Relaxed point defects in Li2GaInSi2Te2Se6 (P1)

Each is one defect in a periodic cell, named by the atoms that it adds and removes. Nearby atoms may have rearranged, and its site needn't be the most stable one. Unless it was free, the lattice is the bulk crystal's, which may come from another functional.

Te in place of one Li atom (Ga4In4Li7Se24Si8Te9, charge +2, atomic moments summing to 0.6 μB), loosely relaxed in r2SCAN+rVV10:
56
Lattice="0.1897 12.0468 0.0046 12.3677 0.0005 -0.0001 -5.7364 5.9609 -10.1345" pbc="T T T"
Li -5.598 12.052 -10.114
Li 6.812 17.939 -10.114
Ga 3.937 9.139 -10.048
Ga -2.471 9.198 -10.033
Ga 3.78 15.212 -9.95
Ga -2.398 15.166 -9.95
Te 2.144 7.728 -8.824
Te -4.088 7.648 -8.663
Se -0.992 10.64 -8.719
Se 5.305 10.578 -8.662
Te 2.119 13.65 -8.711
Se -0.877 16.559 -8.666
Te -4.036 13.674 -8.573
Se 5.26 16.573 -8.623
Si 0.587 9.344 -7.714
Si 6.668 9.177 -7.49
Si 0.515 15.162 -7.521
Si 6.641 15.171 -7.481
Se -0.643 7.577 -6.901
Se 1.878 4.385 -6.417
Se 7.859 4.528 -6.367
Se 5.189 7.807 -6.435
Se 1.957 10.601 -6.431
Se 5.275 13.675 -6.433
Se -0.903 13.78 -6.411
Se 8.146 10.504 -6.303
Te -2.819 8.109 -5.219
Li 9.606 14.946 -5.163
In 0.736 6.226 -5.083
Li 3.456 9.067 -5.046
Li 3.529 14.879 -5.023
In 6.422 6.132 -4.899
In 0.515 12.187 -4.949
In 6.696 12.199 -4.833
Te -1.831 5.424 -4.159
Te 4.794 4.562 -3.363
Se 1.96 7.695 -3.419
Te -1.178 10.593 -3.42
Se 2.023 13.628 -3.41
Se 8.285 13.684 -3.425
Te 4.981 10.633 -3.347
Se 7.715 7.723 -3.117
Si 3.271 6.21 -2.258
Si 9.662 12.267 -2.294
Si 3.387 12.227 -2.249
Si 9.329 6.38 -2.132
Se 10.964 1.652 -1.299
Se 8.215 4.649 -1.226
Se 1.859 4.726 -1.232
Se 2.023 10.713 -1.19
Se 8.277 10.814 -1.194
Se 4.586 1.617 -1.142
Se 4.651 7.616 -1.121
Se 10.868 7.691 -1.148
Li 6.285 5.961 -0.118
Li 6.368 12.029 -0.021

Te in place of one Ga atom (Ga3In4Li8Se24Si8Te9, charge +1), relaxed in r2SCAN+rVV10:
56
Lattice="0.1897 12.0468 0.0046 12.3677 0.0005 -0.0001 -5.7364 5.9609 -10.1345" pbc="T T T"
Ga 3.709 9.158 -9.988
Ga 3.798 15.185 -10.01
Ga -2.347 15.182 -9.892
Li 6.56 12.226 -9.766
Li 0.807 17.74 -9.829
Te -4.14 7.659 -8.875
Se -1.031 10.562 -8.806
Te 2.122 13.693 -8.674
Se 5.316 16.589 -8.721
Te 2.066 7.672 -8.593
Se 5.154 10.521 -8.571
Te -3.987 13.749 -8.472
Se -0.925 16.554 -8.495
Si 0.357 9.171 -7.546
Si 6.688 9.184 -7.544
Si 0.541 15.179 -7.42
Si 6.696 15.283 -7.449
Se 5.374 7.585 -6.576
Se -1.089 7.782 -6.496
Se 8.164 10.508 -6.454
Se 1.758 10.619 -6.507
Se 1.797 4.526 -6.355
Se 5.293 13.812 -6.423
Se 7.932 4.611 -6.31
Se -0.84 13.743 -6.321
Li 3.421 8.924 -5.575
Li -2.714 14.999 -5.162
Li 3.34 2.973 -5.05
In 0.363 6.225 -4.974
Li 9.608 9.004 -4.95
In 6.701 12.139 -4.991
In 6.583 6.167 -4.753
In 0.545 12.195 -4.791
Se 1.967 7.843 -3.716
Te 4.957 10.407 -3.742
Te -1.395 4.662 -3.532
Se 8.239 13.632 -3.528
Se 2.281 13.553 -3.36
Te 4.671 4.706 -3.299
Se 8.091 7.678 -3.311
Te -1.174 10.645 -3.294
Si 9.503 6.222 -2.258
Si 3.125 6.471 -2.327
Si 3.625 11.984 -2.348
Si 9.563 12.265 -2.284
Se 4.997 1.136 -1.232
Se 10.764 1.649 -1.172
Se 8.132 4.709 -1.209
Se 1.561 5.229 -1.232
Se 4.645 7.701 -1.151
Se 2.14 10.672 -1.21
Se 8.207 10.738 -1.239
Se 10.896 7.647 -1.142
Te 3.289 3.224 -0.48
Li 0.136 11.909 -0.247
Li 6.284 6.062 -0.117

Te in place of one Si atom (Ga4In4Li8Se24Si7Te9, charge +2), loosely relaxed in r2SCAN+rVV10:
56
Lattice="0.1897 12.0468 0.0046 12.3677 0.0005 -0.0001 -5.7364 5.9609 -10.1345" pbc="T T T"
Ga -2.392 15.238 -10.111
Ga 4.056 8.919 -10.033
Ga -2.47 9.111 -9.997
Li 0.602 11.825 -9.986
Li 6.882 17.843 -9.996
Ga 4.039 15.311 -9.705
Te 1.734 7.73 -9.115
Te -4.457 13.858 -9.023
Se 5.159 10.549 -8.733
Se -0.932 16.606 -8.739
Te -4.139 7.651 -8.644
Se -1.082 10.516 -8.57
Te 2.213 13.746 -8.622
Se 5.247 16.824 -8.296
Si 6.642 9.24 -7.553
Si 0.353 9.144 -7.462
Si 0.487 15.251 -7.543
Si 6.664 15.331 -7.338
Se 8.07 10.714 -6.581
Se 5.158 7.871 -6.499
Se 1.92 10.463 -6.502
Se -0.944 13.813 -6.504
Se 1.706 4.584 -6.376
Se -0.967 7.614 -6.44
Se 8.083 4.511 -6.331
Se 5.308 13.815 -6.34
Li -2.665 9.176 -5.433
Li 3.367 3.1 -5.073
In 0.512 12.165 -5.077
In 6.567 6.241 -5.04
Li 3.447 9.042 -4.994
Li -2.78 2.974 -4.922
In 6.724 12.169 -4.914
In 0.387 6.152 -4.764
Se 8.024 8.06 -3.891
Te -1.142 10.532 -3.574
Se 2.047 13.673 -3.62
Te 5.018 4.663 -3.389
Se 2.018 7.626 -3.395
Se 8.345 13.545 -3.434
Te 5.024 10.654 -3.341
Te -1.491 4.816 -3.119
Si 9.733 12.11 -2.351
Si 3.366 12.299 -2.389
Si 3.402 6.215 -2.264
Te 9.159 6.744 -2.075
Se 11.034 1.437 -1.253
Se 2.028 4.683 -1.267
Se 2.016 10.779 -1.336
Se 4.571 1.633 -1.237
Se 8.456 10.651 -1.138
Se 4.739 7.593 -1.039
Se 7.698 3.736 -0.709
Se 11.49 7.966 -0.688
Li -0.185 5.52 -0.527
Li 6.158 11.635 -0.532

Te in place of one Si atom (Ga4In4Li8Se24Si7Te9, charge +1, atomic moments summing to 0.6 μB), loosely relaxed in r2SCAN+rVV10:
56
Lattice="0.1897 12.0468 0.0046 12.3677 0.0005 -0.0001 -5.7364 5.9609 -10.1345" pbc="T T T"
Li -5.613 11.857 -10.11
Li 0.5 11.929 -10.076
Ga 3.728 9.046 -9.961
Ga -2.461 9.121 -9.971
Ga -2.364 15.212 -10.03
Ga 3.86 15.268 -9.879
Te 1.952 7.597 -8.742
Te -4.16 7.652 -8.653
Se 5.142 10.55 -8.713
Te 2.188 13.663 -8.685
Te -4.073 13.755 -8.698
Se -0.873 16.586 -8.71
Se -1.012 10.497 -8.603
Se 5.313 16.68 -8.564
Si 0.538 15.192 -7.567
Si 0.417 9.123 -7.473
Si 6.584 9.211 -7.544
Si 6.742 15.278 -7.451
Se 1.845 4.495 -6.498
Se 5.113 7.82 -6.495
Se 8.036 10.631 -6.513
Se -0.9 13.76 -6.526
Se -0.985 7.694 -6.36
Se 1.896 10.5 -6.425
Se 5.313 13.832 -6.428
Se 8.013 4.583 -6.339
Li -2.84 9.067 -5.196
Li 3.331 2.988 -5.082
Li -2.607 15.002 -5.065
In 0.514 6.095 -4.957
In 6.489 6.228 -4.999
Li 3.413 9.025 -5.006
In 0.497 12.17 -5.004
In 6.686 12.213 -4.95
Se 7.809 7.979 -3.566
Te -1.239 10.623 -3.505
Se 8.265 13.645 -3.469
Se 2.032 13.662 -3.522
Te -0.992 4.33 -3.389
Te 4.885 4.628 -3.431
Se 1.969 7.606 -3.432
Te 4.982 10.676 -3.42
Te 9.491 6.283 -2.439
Si 3.342 6.215 -2.261
Si 9.611 12.212 -2.319
Si 3.385 12.269 -2.329
Se 2.041 10.748 -1.272
Se 4.58 1.631 -1.196
Se 10.807 1.557 -1.152
Se 8.037 4.559 -1.174
Se 1.994 4.729 -1.16
Se 8.278 10.711 -1.212
Se 4.715 7.638 -1.128
Se 11.069 7.751 -0.986
Li 6.319 11.954 -0.174
Li 0.226 11.988 -0.008

Te in place of one In atom (Ga4In3Li8Se24Si8Te9, charge +3), loosely relaxed in r2SCAN+rVV10:
56
Lattice="0.1897 12.0468 0.0046 12.3677 0.0005 -0.0001 -5.7364 5.9609 -10.1345" pbc="T T T"
Ga 3.754 15.151 -10.07
Ga -2.376 15.216 -9.876
Ga -2.43 9.124 -9.826
Se 5.213 10.759 -9.01
Se 5.257 16.54 -8.763
Te 2.143 13.682 -8.686
Te -4.281 7.673 -8.584
Te 2.452 7.819 -8.594
Se -0.832 10.525 -8.621
Se -0.907 16.608 -8.543
Te -3.996 13.708 -8.445
Si 6.31 9.258 -7.749
Si 6.498 15.117 -7.535
Si 0.593 15.234 -7.476
Si 0.606 9.288 -7.356
Se 4.511 7.755 -6.969
Se -0.77 7.728 -6.481
Se 7.839 4.366 -6.356
Se 1.916 4.558 -6.432
Se 5.096 13.728 -6.45
Se -0.786 13.793 -6.395
Se 7.641 10.328 -6.271
Se 2.032 10.666 -6.292
Li -2.714 9.008 -5.405
Li -2.621 14.907 -5.076
Li 3.258 2.958 -4.996
Te 6.552 6.24 -5.041
In 0.533 6.119 -4.898
Li 3.392 9.07 -4.906
In 6.543 12.251 -4.889
In 0.54 12.23 -4.819
Se 8.216 7.575 -3.58
Te -1.266 4.565 -3.504
Te -1.273 10.6 -3.543
Se 8.207 13.659 -3.499
Te 4.992 4.656 -3.333
Se 1.977 7.626 -3.341
Te 4.966 10.674 -3.291
Se 2.046 13.695 -3.297
Si 9.565 6.132 -2.356
Si 9.566 12.204 -2.393
Si 3.386 6.3 -2.171
Si 3.391 12.246 -2.169
Se 8.083 4.704 -1.381
Se 10.838 1.564 -1.327
Se 10.846 7.676 -1.304
Se 8.205 10.726 -1.285
Se 2.1 4.671 -1.199
Se 2.028 10.734 -1.117
Se 4.621 1.641 -1.05
Se 4.75 7.685 -1.025
Ga 9.623 3.312 -0.203
Li 0.268 6.164 -0.238
Li 6.236 11.771 -0.139
Li 6.338 6.003 -0.004
Li 0.175 12.019 -0.035

Te in place of one In atom (Ga4In3Li8Se24Si8Te9, charge +1), relaxed in r2SCAN+rVV10:
56
Lattice="0.1897 12.0468 0.0046 12.3677 0.0005 -0.0001 -5.7364 5.9609 -10.1345" pbc="T T T"
Li 0.546 11.957 -10.099
Ga -2.451 9.134 -9.975
Ga 3.699 9.161 -10.036
Ga -2.363 15.181 -10
Ga 3.793 15.187 -9.994
Se 5.214 10.585 -8.767
Te -4.177 7.643 -8.66
Te 2.012 7.685 -8.701
Te -3.975 13.569 -8.714
Te 2.122 13.71 -8.655
Se 5.339 16.516 -8.69
Se -0.9 16.597 -8.677
Se -1.012 10.563 -8.649
Si 6.57 9.215 -7.563
Si 6.685 15.039 -7.594
Si 0.423 9.202 -7.496
Si 0.522 15.244 -7.501
Se 4.988 7.836 -6.583
Se 7.993 4.28 -6.477
Se 5.252 13.669 -6.496
Se 1.803 4.558 -6.413
Se -0.991 7.775 -6.42
Se 8.032 10.485 -6.373
Se 1.887 10.575 -6.421
Se -0.892 13.807 -6.441
Li 3.502 14.976 -5.168
Te 6.701 6.305 -5.098
Li 9.606 8.991 -5.024
Li 3.364 9.087 -5.008
Li -2.632 14.947 -4.992
In 0.408 6.176 -4.934
In 0.499 12.21 -4.95
In 6.689 12.181 -4.932
Te 4.931 4.686 -3.515
Se 2.071 13.665 -3.479
Te -1.364 4.678 -3.435
Se 1.961 7.644 -3.437
Te 4.979 10.647 -3.398
Te -1.226 10.669 -3.439
Se 8.211 13.658 -3.436
Se 8.112 7.779 -3.231
Si 3.347 6.273 -2.285
Si 3.413 12.254 -2.297
Si 9.585 12.25 -2.285
Si 9.49 6.254 -2.223
Se 2.034 4.652 -1.338
Se 10.787 1.62 -1.168
Se 4.62 1.659 -1.198
Se 8.105 4.737 -1.221
Se 2.055 10.747 -1.224
Se 8.226 10.748 -1.215
Se 4.751 7.642 -1.148
Se 10.898 7.661 -1.128
Li 0.16 5.979 -0.15
Li 0.179 11.999 -0.061
Li 6.357 12.026 -0.049

Te in place of one In atom (Ga4In3Li8Se24Si8Te9, charge +2, atomic moments summing to 0.6 μB), loosely relaxed in r2SCAN+rVV10:
56
Lattice="0.1897 12.0468 0.0046 12.3677 0.0005 -0.0001 -5.7364 5.9609 -10.1345" pbc="T T T"
Li 0.568 11.948 -10.115
Ga 3.748 15.16 -10.043
Ga -2.427 9.135 -9.926
Ga -2.351 15.234 -9.937
Se 5.188 10.63 -8.84
Te 2.155 7.712 -8.679
Te 2.123 13.685 -8.669
Se 5.263 16.539 -8.746
Te -4.201 7.657 -8.646
Se -0.94 10.545 -8.628
Se -0.882 16.624 -8.607
Te -3.967 13.687 -8.532
Si 6.459 9.2 -7.63
Si 6.543 15.097 -7.573
Si 0.498 9.214 -7.451
Si 0.559 15.239 -7.487
Se 4.813 7.739 -6.779
Se -0.909 7.735 -6.456
Se 5.159 13.692 -6.48
Se 7.878 4.344 -6.429
Se 1.856 4.56 -6.416
Se 7.879 10.433 -6.355
Se 1.948 10.586 -6.374
Se -0.836 13.806 -6.407
Li -2.719 9.01 -5.19
Te 6.625 6.344 -5.109
Li 3.462 14.984 -5.078
Li 3.396 9.048 -4.991
Li -2.623 14.945 -5.019
In 0.463 6.158 -4.912
In 0.53 12.199 -4.898
In 6.626 12.209 -4.923
Te 4.943 4.725 -3.476
Te -1.231 10.624 -3.473
Se 8.211 13.652 -3.472
Te -1.29 4.606 -3.448
Se 1.949 7.671 -3.391
Se 8.226 7.698 -3.389
Te 4.961 10.654 -3.373
Se 2.05 13.669 -3.39
Si 9.551 6.179 -2.272
Si 9.575 12.216 -2.343
Si 3.354 6.324 -2.239
Si 3.41 12.25 -2.242
Se 2.079 4.672 -1.29
Se 8.089 4.719 -1.309
Se 8.195 10.717 -1.279
Se 10.788 1.583 -1.226
Se 10.885 7.656 -1.175
Se 2.046 10.741 -1.179
Se 4.635 1.647 -1.141
Se 4.746 7.675 -1.076
Li 0.209 6.02 -0.128
Ga 9.484 3.235 -0.016
Li 0.181 12.012 -0.046
Li 6.373 11.974 -0.025

Li in place of one Se atom (Ga4In4Li9Se23Si8Te8, charge +1), relaxed in r2SCAN+rVV10:
56
Lattice="0.1897 12.0468 0.0046 12.3677 0.0005 -0.0001 -5.7364 5.9609 -10.1345" pbc="T T T"
Li 6.504 5.977 -10.072
Li 0.598 17.901 -10.052
Ga -2.383 9.09 -10.044
Ga 3.613 9.234 -10.041
Li 0.449 11.908 -9.96
Ga -2.3 15.076 -9.952
Se 5.21 16.157 -9.109
Te -4.205 13.531 -9.022
Se 5.158 10.612 -8.753
Te -4.162 7.701 -8.747
Te 2.004 7.689 -8.683
Se -1.086 10.519 -8.584
Se -0.949 16.511 -8.559
Te 2.03 13.604 -8.526
Si 6.628 15.041 -7.683
Si 6.613 9.246 -7.6
Si 0.374 9.156 -7.481
Si 0.476 15.191 -7.364
Se 7.92 4.401 -6.637
Se 5.21 7.742 -6.61
Se 8.049 10.592 -6.46
Se 5.24 13.72 -6.467
Se -1.025 7.702 -6.416
Se 1.815 10.512 -6.352
Se 1.731 4.527 -6.27
Se -0.976 13.848 -6.211
Li 3.498 9.003 -5.208
Li 9.531 8.998 -5.152
In 6.645 6.144 -5.122
Li 3.488 14.977 -5.057
In 0.464 12.151 -4.858
In 6.661 12.176 -4.942
Li 9.505 3.192 -4.82
In 0.392 6.232 -4.83
Te 4.921 4.637 -3.574
Se 7.963 7.78 -3.556
Se 2.096 7.694 -3.474
Te 4.933 10.602 -3.46
Te -1.285 10.544 -3.391
Se 2.033 13.622 -3.404
Se 8.235 13.6 -3.443
Te -1.342 5.164 -2.926
Si 3.455 6.215 -2.331
Si 3.462 12.245 -2.301
Si 9.517 12.173 -2.221
Si 9.233 6.739 -1.944
Li 0.592 8.978 -1.688
Se 2.113 4.643 -1.355
Se 4.716 1.581 -1.2
Se 10.7 1.621 -1.169
Se 8.018 4.886 -1.189
Se 8.126 10.665 -1.219
Se 4.811 7.618 -1.15
Se 2.158 10.863 -0.988
Li 0.032 5.61 -0.399
Ga 9.324 8.739 -0.227

Li in place of one Se atom (Ga4In4Li9Se23Si8Te8, charge +3), loosely relaxed in r2SCAN+rVV10:
56
Lattice="0.1897 12.0468 0.0046 12.3677 0.0005 -0.0001 -5.7364 5.9609 -10.1345" pbc="T T T"
Ga -2.438 9.105 -10.102
Ga 3.695 9.283 -10.035
Li 0.622 11.862 -9.9
Ga -2.391 15.147 -9.95
Te 1.843 14.265 -9.318
Li -0.259 6.545 -9.206
Ga 4.354 14.522 -9.093
Te -4.164 7.583 -8.857
Te 2.19 7.642 -8.701
Se -0.997 10.461 -8.662
Se 5.248 10.562 -8.705
Se 5.33 16.683 -8.659
Te -4.07 13.744 -8.586
Se -1.145 16.545 -8.426
Si 6.665 9.124 -7.631
Si 0.52 9.161 -7.56
Si 6.836 15.445 -7.482
Si 0.462 15.27 -7.448
Se 8.164 10.525 -6.617
Se 5.248 13.953 -6.602
Se -0.865 7.672 -6.518
Se 5.27 7.753 -6.473
Se 1.952 10.565 -6.471
Se 1.836 4.487 -6.411
Se -0.821 13.705 -6.41
Se 8.077 4.649 -6.293
Li -2.706 8.963 -5.275
Li 3.412 8.919 -5.209
In 6.694 12.125 -5.247
Li -2.756 3.056 -5.145
Li 3.317 3.022 -4.953
In 0.501 6.141 -4.897
In 6.641 6.277 -4.871
In 0.617 12.138 -4.93
Te 4.986 10.654 -3.627
Se 8.079 13.746 -3.59
Se 2.037 7.655 -3.469
Te -1.316 4.709 -3.4
Te 4.97 4.659 -3.405
Se 8.288 7.761 -3.433
Te -1.343 10.688 -3.415
Se 2.075 13.612 -3.386
Si 9.868 12.746 -2.797
Si 3.335 6.192 -2.315
Si 3.493 12.209 -2.292
Si 9.564 6.295 -2.175
Li 6.616 9.039 -1.89
Se 1.975 4.682 -1.289
Se 2.145 10.65 -1.312
Se 4.721 1.58 -1.211
Se 10.814 1.723 -1.23
Se 8.108 4.806 -1.238
Se 4.688 7.525 -0.998
Se 11.021 7.634 -0.989
Li 0.175 11.888 -0.301
Li 0.225 5.926 -0.004

Li in place of one Se atom (Ga4In4Li9Se23Si8Te8, charge -1), relaxed in r2SCAN+rVV10:
56
Lattice="0.1897 12.0468 0.0046 12.3677 0.0005 -0.0001 -5.7364 5.9609 -10.1345" pbc="T T T"
Li 0.66 17.972 -10.115
Ga 3.68 9.093 -10.011
Li 0.579 11.864 -10.016
Ga -2.324 15.154 -9.936
Ga 3.912 15.207 -9.854
Se 5.265 10.56 -8.894
Te -4.118 7.645 -8.83
Te -4.093 13.671 -8.761
Se -1.017 10.445 -8.72
Te 2.082 7.552 -8.585
Te 2.127 13.734 -8.6
Se -0.871 16.582 -8.611
Se 5.339 16.649 -8.57
Si 6.605 9.19 -7.683
Si 0.41 9.104 -7.54
Si 6.774 15.234 -7.46
Si 0.51 15.214 -7.396
Se 5.288 7.735 -6.624
Se 8.104 10.533 -6.56
Se 1.848 10.516 -6.471
Se 5.286 13.785 -6.479
Se -0.987 7.712 -6.417
Se -0.946 13.773 -6.391
Se 8.011 4.46 -6.317
Se 1.73 4.476 -6.188
Li 3.384 8.805 -5.324
Li 9.502 8.923 -5.192
In 6.713 12.146 -5.087
Li 9.533 3.021 -4.957
In 7.347 6.842 -4.997
In 0.472 12.128 -4.965
Li 3.525 3.068 -4.911
In 0.321 6.16 -4.761
Te 5.171 5.029 -3.75
Te 4.948 10.531 -3.662
Te -1.265 10.533 -3.476
Se 2.127 13.544 -3.524
Se 8.211 13.559 -3.492
Se 2.009 7.665 -3.443
Te -1.643 4.916 -3.299
Si 3.491 6.226 -2.442
Si 3.492 12.14 -2.364
Li 7.022 8.46 -2.301
Si 9.566 12.155 -2.338
Si 9.035 6.54 -2.092
Se 2.113 4.671 -1.445
Se 4.724 1.55 -1.327
Se 10.747 1.508 -1.191
Se 2.137 10.691 -1.236
Se 8.223 10.653 -1.179
Se 8.027 4.603 -1.121
Se 4.782 7.593 -1.066
Se 10.824 7.645 -1.019
Li 0.163 5.922 -0.326
Li 0.207 11.943 -0.08
Ga 3.332 3.109 -0.037

Li in place of one Se atom (Ga4In4Li9Se23Si8Te8, charge -3), loosely relaxed in r2SCAN+rVV10:
56
Lattice="0.1897 12.0468 0.0046 12.3677 0.0005 -0.0001 -5.7364 5.9609 -10.1345" pbc="T T T"
Li -5.595 11.946 -10.122
Ga -2.388 9.058 -10.015
Li 0.606 11.951 -10.011
Ga 3.695 9.22 -9.879
Se -0.641 16.513 -8.923
Te -4.225 7.644 -8.784
Te -4.039 13.773 -8.709
Se 5.282 16.534 -8.722
Te 2.001 7.677 -8.61
Se -0.98 10.49 -8.6
Se 5.223 10.618 -8.597
Te 2.24 13.518 -8.491
Si 0.569 15.091 -7.576
Si 6.671 9.222 -7.504
Si 6.677 15.243 -7.521
Si 0.403 9.146 -7.359
Se 1.792 4.466 -6.451
Se 7.967 4.601 -6.463
Se 8.179 10.597 -6.505
Se -1.01 13.797 -6.547
Se -1.039 7.685 -6.352
Se 5.191 7.882 -6.39
Se 5.312 13.793 -6.369
Se 1.707 10.493 -6.051
Li -2.757 3.157 -5.194
In 6.546 6.19 -4.97
Li -2.715 9.077 -5.045
Li 3.271 14.835 -4.987
In 0.439 6.074 -4.914
In 6.795 12.221 -4.888
In 0.234 12.325 -4.763
Li 3.678 9.24 -4.732
Se 8.288 13.953 -3.7
Te 4.861 4.566 -3.49
Se 8.256 7.545 -3.496
Se 2.051 7.574 -3.498
Te -1.189 4.477 -3.352
Se 1.541 13.966 -3.279
Te -1.541 10.826 -3.187
Te 5.734 10.389 -3.134
Si 3.402 12.368 -2.796
Si 3.364 6.167 -2.285
Li 8.23 9.896 -2.32
Si 9.623 6.138 -2.25
Si 9.067 12.485 -2.04
Se 2.145 10.767 -1.439
Se 4.567 1.592 -1.261
Se 8.137 4.722 -1.191
Se 10.626 1.668 -1.061
Se 2.016 4.726 -1.14
Se 10.915 7.534 -1.078
Se 4.727 7.562 -1.113
Li 6.62 11.91 -0.627
Li 0.105 11.87 -0.284
Ga 9.258 9.36 -0.06
Ga 3.365 9.31 -0.003

Li in place of one Se atom (Ga4In4Li9Se23Si8Te8, charge +2, atomic moments summing to 0.5 μB), loosely relaxed in r2SCAN+rVV10:
56
Lattice="0.1897 12.0468 0.0046 12.3677 0.0005 -0.0001 -5.7364 5.9609 -10.1345" pbc="T T T"
Ga -2.464 9.123 -10.077
Ga 3.783 9.249 -10.054
Li 0.547 11.773 -10.095
Li -5.524 11.852 -10.121
Ga -2.417 15.136 -9.959
Te 1.832 14.094 -9.263
Li -0.294 6.574 -9.129
Ga 4.338 14.456 -9.1
Te -4.185 7.615 -8.818
Te 2.176 7.67 -8.746
Se -0.996 10.495 -8.67
Se 5.288 16.634 -8.681
Se 5.23 10.589 -8.643
Te -4.075 13.726 -8.58
Se -1.107 16.5 -8.465
Si 0.547 9.191 -7.584
Si 6.658 9.16 -7.579
Si 6.803 15.422 -7.489
Si 0.458 15.205 -7.445
Se -0.868 7.713 -6.551
Se 5.252 13.913 -6.594
Se 1.841 4.466 -6.465
Se 8.16 10.526 -6.53
Se 1.974 10.596 -6.501
Se 8.06 4.663 -6.356
Se 5.253 7.765 -6.45
Se -0.828 13.718 -6.331
Li -2.627 9.039 -5.181
Li 3.424 8.981 -5.185
In 6.762 12.178 -5.125
Li 9.647 15.048 -5.116
Li 3.321 3.006 -4.986
In 0.49 6.132 -4.976
In 6.645 6.268 -4.882
In 0.573 12.04 -4.882
Te 5.015 10.651 -3.574
Te -1.336 4.711 -3.493
Se 2.018 7.638 -3.517
Te 4.973 4.642 -3.4
Se 8.288 7.751 -3.432
Se 2.104 13.578 -3.428
Se 7.99 13.759 -3.448
Te -1.351 10.735 -3.32
Si 10.155 13.106 -3.13
Si 3.312 6.184 -2.35
Si 3.494 12.206 -2.274
Si 9.587 6.278 -2.203
Li 6.671 9.031 -1.817
Se 1.956 4.675 -1.313
Se 2.122 10.664 -1.288
Se 4.695 1.578 -1.156
Se 10.888 1.764 -1.176
Se 8.166 4.777 -1.25
Se 4.657 7.533 -1.044
Se 11.038 7.613 -1.005
Li 0.109 11.893 -0.314

Li in place of one Se atom (Ga4In4Li9Se23Si8Te8, charge -2, atomic moments summing to 0.5 μB), relaxed in r2SCAN+rVV10:
56
Lattice="0.1897 12.0468 0.0046 12.3677 0.0005 -0.0001 -5.7364 5.9609 -10.1345" pbc="T T T"
Ga -2.33 15.184 -10.055
Ga -2.419 9.112 -9.958
Li 0.604 11.958 -10.016
Ga 3.706 9.234 -9.91
Se -0.642 16.484 -8.877
Te -4.228 7.665 -8.757
Se 5.268 16.557 -8.781
Te -4.022 13.724 -8.675
Te 2.029 7.682 -8.624
Se -0.976 10.521 -8.585
Se 5.215 10.624 -8.598
Te 2.247 13.524 -8.514
Si 6.68 15.278 -7.59
Si 6.639 9.22 -7.49
Si 0.603 15.077 -7.542
Si 0.407 9.14 -7.39
Se 7.975 4.606 -6.512
Se -0.951 13.792 -6.464
Se 5.299 13.822 -6.476
Se 1.808 4.486 -6.443
Se -1.032 7.681 -6.392
Se 5.181 7.831 -6.409
Se 8.137 10.568 -6.43
Se 1.732 10.478 -6.1
Li -2.78 3.158 -5.219
Li 3.397 14.92 -5.078
In 6.567 6.169 -4.984
Li -2.674 9.057 -5.038
In 6.769 12.307 -4.965
In 0.436 6.093 -4.926
Li 3.603 9.118 -4.845
In 0.264 12.232 -4.748
Se 8.255 13.974 -3.71
Te 4.888 4.559 -3.478
Se 2.037 7.575 -3.481
Se 8.251 7.562 -3.516
Te -1.238 4.523 -3.397
Se 1.823 13.786 -3.363
Te 5.482 10.556 -3.235
Te -1.545 10.811 -3.158
Li 8.078 9.936 -2.364
Si 3.439 12.284 -2.441
Si 3.369 6.16 -2.297
Si 9.604 6.163 -2.238
Si 9.05 12.493 -2.07
Se 2.119 10.727 -1.3
Se 2.011 4.704 -1.175
Se 8.125 4.735 -1.203
Se 4.609 1.587 -1.125
Se 10.619 1.691 -1.122
Se 4.75 7.562 -1.146
Se 10.901 7.553 -1.076
Li 6.695 11.91 -0.477
Li 0.062 11.944 -0.248
Ga 9.221 9.366 -0.112
Li 0.139 5.981 -0.009

Li in place of one Te atom (Ga4In4Li9Se24Si8Te7, charge +1), relaxed in r2SCAN+rVV10:
56
Lattice="0.1897 12.0468 0.0046 12.3677 0.0005 -0.0001 -5.7364 5.9609 -10.1345" pbc="T T T"
Li 6.61 6.058 -9.963
Ga 3.746 9.208 -10.044
Ga -2.539 9.256 -9.965
Li 6.7 11.951 -10.042
Ga -2.373 15.168 -9.932
Te 2.16 13.667 -8.87
Se -0.736 16.544 -8.813
Te 1.998 7.811 -8.721
Se -1.046 10.661 -8.678
Se 5.221 16.593 -8.717
Se 5.083 10.648 -8.603
Te -4.096 13.725 -8.606
Te -4.192 7.806 -8.543
Si 0.599 15.143 -7.571
Si 0.327 9.266 -7.486
Si 6.624 15.268 -7.492
Si 6.502 9.306 -7.423
Se -1.009 7.628 -6.647
Se 1.896 4.47 -6.525
Se 7.854 4.669 -6.469
Se -0.907 13.824 -6.47
Se 5.08 7.849 -6.393
Se 5.242 13.836 -6.383
Se 7.981 10.636 -6.311
Se 1.371 10.579 -5.941
Li -3.131 8.518 -5.675
Li -2.705 15.171 -5.33
In 0.437 6.1 -5.151
Li 3.43 9.268 -5.096
Li 3.4 14.967 -4.99
In 6.464 6.223 -4.897
In 6.688 12.336 -4.823
In -0.2 12.22 -4.462
Se 2.076 7.545 -3.699
Te -1.294 4.625 -3.606
Se 8.435 13.791 -3.554
Se 8.17 7.673 -3.538
Te 4.854 4.577 -3.366
Se 1.863 13.589 -3.433
Te 4.971 10.751 -3.284
Si 10.047 12.436 -2.623
Si 9.554 6.222 -2.456
Si 3.27 6.175 -2.282
Li 0.562 8.933 -2.264
Si 3.281 12.301 -2.254
Se 8.673 10.803 -1.692
Se 8.211 4.759 -1.334
Se 10.976 1.757 -1.159
Se 1.832 4.738 -1.245
Se 4.618 7.642 -1.186
Se 10.958 7.608 -1.224
Se 4.47 1.616 -1.063
Se 1.956 10.785 -1.083
Li 6.564 11.973 -0.399
Li 6.245 5.943 -0.177
Ga 9.579 9.266 -0.028
